Relaxed point defects in Zr4GaC3 (P63/mmc)

Each is one defect in a periodic cell, named by the atoms that it adds and removes. Nearby atoms may have rearranged, and its site needn't be the most stable one. Unless it was free, the lattice is the bulk crystal's, which may come from another functional.

Sr in place of one Zr atom (C42Ga14SrZr55), relaxed in PBEsol:
112
Lattice="-8.2938 -2.8731 0 6.635 -5.7461 0 0 0 24.6772" pbc="T T T"
C -8.292 -2.872 0.006
Zr -1.661 -6.722 1.307
Zr 1.661 -6.705 1.252
Zr -6.648 -3.816 1.307
Zr -3.315 -3.83 1.26
Zr 0 -3.829 1.252
Zr 3.322 -3.828 1.252
Zr -1.638 -0.951 1.306
C 0.068 -7.627 2.727
C -4.987 -4.76 2.696
C -1.674 -4.813 2.696
C 1.66 -4.787 2.679
C 4.916 -4.747 2.727
C -0.002 -1.988 2.727
C -3.285 -1.917 2.696
Zr 0.022 -5.741 3.841
Zr 3.306 -5.73 3.841
Zr 1.655 -2.891 3.841
Zr -3.356 -5.733 3.866
Zr -1.646 -2.913 3.865
Zr -4.944 -2.842 3.865
Sr -8.293 -2.873 4.62
Ga 1.56 -6.584 6.165
Ga -1.642 -5.848 6.19
Ga -5.898 -4.271 6.19
Ga 3.266 -3.977 6.164
Ga -3.315 -3.829 6.176
Ga 0.155 -3.804 6.164
Ga -2.406 -1.372 6.189
Zr -3.344 -5.731 8.441
Zr -8.291 -2.872 8.428
Zr -4.948 -2.854 8.441
Zr -1.654 -2.903 8.441
Zr 0.004 -5.731 8.474
Zr 3.307 -5.75 8.473
Zr 1.672 -2.881 8.473
C -0.016 -7.674 9.586
C -4.976 -4.777 9.636
C -1.665 -4.794 9.636
C 1.661 -4.787 9.639
C 5 -4.796 9.586
C -3.305 -1.917 9.636
C -0.001 -1.891 9.586
Zr -1.661 -6.702 11.051
Zr 1.664 -6.705 11.063
Zr -6.63 -3.825 11.051
Zr -3.315 -3.829 11.053
Zr -0.001 -3.831 11.063
Zr 3.32 -3.825 11.063
Zr -1.654 -0.96 11.051
C -3.314 -5.747 12.361
C 0.002 -5.746 12.356
C 3.322 -5.744 12.356
C -8.291 -2.872 12.357
C -4.976 -2.872 12.361
C -1.655 -2.869 12.361
C 1.66 -2.871 12.356
Zr 0.001 -7.659 13.653
Zr -4.972 -4.786 13.657
Zr -1.658 -4.786 13.657
Zr 1.661 -4.787 13.655
Zr 4.978 -4.789 13.653
Zr -3.315 -1.916 13.657
Zr 0.004 -1.914 13.653
C -1.655 -6.702 15.103
C 1.662 -6.703 15.104
C -6.633 -3.831 15.103
C -3.315 -3.829 15.103
C 0.001 -3.829 15.104
C 3.32 -3.828 15.104
C -1.657 -0.955 15.103
Zr -3.315 -5.745 16.262
Zr 0.002 -5.744 16.26
Zr 3.32 -5.745 16.26
Zr -8.291 -2.872 16.256
Zr -4.974 -2.872 16.262
Zr -1.656 -2.871 16.262
Zr 1.662 -2.871 16.26
Ga -0.007 -7.666 18.502
Ga -4.98 -4.791 18.502
Ga -1.65 -4.79 18.502
Ga 1.661 -4.787 18.501
Ga 4.989 -4.792 18.502
Ga -3.316 -1.907 18.502
Ga 0.002 -1.903 18.502
Zr -3.316 -5.746 20.739
Zr 0.001 -5.745 20.74
Zr 3.321 -5.746 20.74
Zr -8.292 -2.872 20.747
Zr -4.975 -2.871 20.739
Zr -1.656 -2.872 20.739
Zr 1.662 -2.87 20.74
C -1.656 -6.703 21.906
C 1.66 -6.702 21.903
C -6.634 -3.83 21.906
C -3.315 -3.829 21.9
C 0.003 -3.829 21.903
C 3.32 -3.83 21.903
C -1.656 -0.956 21.907
Zr 0 -7.662 23.349
Zr -4.977 -4.784 23.345
Zr -1.658 -4.791 23.345
Zr 1.661 -4.787 23.337
Zr 4.981 -4.788 23.349
Zr -3.311 -1.913 23.345
Zr 0.002 -1.912 23.349
C -0.001 -5.751 24.647
C -3.312 -5.746 24.646
C 3.327 -5.744 24.647
C -4.977 -2.874 24.646
C -1.657 -2.868 24.646
C 1.657 -2.866 24.647
